Relaxed structures: AlP0.25Sb0.75/AlSb on GaSb(001)

Each layer is strained to the substrate's lattice, and an alloy is one quasirandom cell.

A superlattice of the two layers (Al48P6Sb42), relaxed in r2SCAN:
96
Lattice="8.6394 0 0 0 8.6394 0 0 0 36.2086" pbc="T T T"
Al 0.011 4.33 0.619
Al 4.307 4.288 0.695
Al 4.144 0.036 0.833
Al 0.158 8.637 0.77
P 2.117 0.029 2.213
Sb 6.503 0.019 2.173
Sb 2.123 4.309 2.204
Sb 6.514 4.293 2.186
Al 2.011 2.024 3.641
Al 2.138 6.638 3.563
Al 6.487 6.485 3.677
Al 6.65 2.143 3.752
P 0.033 2.126 5.089
Sb 4.305 2.136 5.059
Sb 0.024 6.495 5.179
Sb 4.285 6.503 5.156
Al 0.003 0.187 6.54
Al 0.024 4.116 6.51
Al 4.3 4.269 6.628
Al 4.321 0.05 6.664
Sb 2.131 0.088 8.136
Sb 6.512 0.085 8.139
Sb 2.131 4.223 8.134
Sb 6.508 4.23 8.136
Al 2.135 6.475 9.519
Al 6.504 6.496 9.561
Al 6.478 2.132 9.832
Al 2.158 2.155 9.807
P 0.027 2.129 11.058
P 4.288 2.128 11.065
Sb 0.024 6.5 11.085
Sb 4.295 6.498 11.075
Al 0.014 4.143 12.367
Al 4.306 4.125 12.404
Al 0.137 0.17 12.481
Al 4.168 0.188 12.513
P 2.127 0.114 13.884
Sb 6.495 0.088 13.891
Sb 6.503 4.225 13.909
Sb 2.139 4.264 13.925
Al 2.143 6.672 15.173
Al 6.485 6.488 15.303
Al 2.025 2.025 15.404
Al 6.641 2.141 15.552
Sb 0.035 6.509 16.794
Sb 4.279 6.519 16.782
P 0.048 2.122 16.851
Sb 4.295 2.128 16.86
Al 0.009 0.142 18.249
Al 0.047 4.168 18.187
Al 4.277 4.334 18.321
Al 4.321 8.63 18.397
Sb 6.517 4.304 19.772
Sb 2.123 0.017 19.872
Sb 6.525 0.02 19.86
Sb 2.122 4.3 19.857
Al 2.159 2.162 21.43
Al 6.483 2.184 21.395
Al 2.117 6.476 21.391
Al 6.527 6.46 21.357
Sb 4.329 6.474 22.891
Sb 4.329 2.167 22.957
Sb 8.632 2.168 22.967
Sb 8.633 6.473 22.977
Al 8.636 0.004 24.514
Al 0 4.317 24.524
Al 4.322 4.337 24.49
Al 4.324 8.624 24.482
Sb 2.169 4.324 26.058
Sb 6.472 4.324 26.057
Sb 2.168 8.637 26.057
Sb 6.472 8.637 26.056
Al 2.164 2.165 27.615
Al 6.476 2.162 27.606
Al 2.161 6.476 27.618
Al 6.479 6.479 27.609
Sb 4.326 2.169 29.167
Sb 8.633 2.169 29.169
Sb 4.326 6.473 29.166
Sb 8.632 6.473 29.167
Al 4.322 0.001 30.7
Al 4.341 4.322 30.734
Al 8.616 4.325 30.743
Al 8.636 8.637 30.711
Sb 2.166 8.636 32.246
Sb 2.165 4.326 32.256
Sb 6.472 4.326 32.346
Sb 6.472 8.637 32.26
Al 2.16 2.158 33.787
Al 2.181 6.484 33.806
Al 6.474 2.117 33.858
Al 6.458 6.527 33.877
Sb 0.031 2.122 35.364
Sb 4.281 2.121 35.38
Sb 0.033 6.526 35.356
Sb 4.284 6.518 35.443
